Relaxed crystal structures

Sc11Ru4 (Fm-3m), relaxed in r2SCAN:
{"group": "Fm-3m", "cell": {"a": 13.336}, "sites": [["Sc", "24e", 0.1974, 0, 0], ["Sc", "32f", 0.156, 0.156, 0.156], ["Sc", "32f", 0.3835, 0.3835, 0.3835], ["Ru", "4a", 0, 0, 0], ["Ru", "4b", 0.5, 0.5, 0.5], ["Ru", "24d", 0, 0.25, 0.25]]}

Sc5Ru (C2/m), relaxed in r2SCAN:
{"group": "C2/m", "cell": {"a": 11.196, "b": 3.312, "c": 7.728, "beta": 111.51}, "sites": [["Sc", "2a", 0, 0, 0], ["Sc", "4i", 0.3355, 0, 0.2106], ["Sc", "4i", 0.3651, 0, 0.6309], ["Ru", "2c", 0, 0, 0.5]]}

Sc6Ru5 (Immm), relaxed in r2SCAN:
{"group": "Immm", "cell": {"a": 4.531, "b": 6.384, "c": 13.453}, "sites": [["Sc", "4g", 0, 0.2464, 0], ["Sc", "8l", 0, 0.2516, 0.3326], ["Ru", "2b", 0, 0.5, 0.5], ["Ru", "4i", 0, 0, 0.1644], ["Ru", "4j", 0.5, 0, 0.3312]]}

ScRu2 (P63/mmc), relaxed in r2SCAN:
{"group": "P6_3/mmc", "cell": {"a": 5.096, "c": 8.607}, "sites": [["Sc", "4f", "1/3", "2/3", 0.0682], ["Ru", "2a", 0, 0, 0], ["Ru", "6h", 0.828, 0.656, 0.25]]}
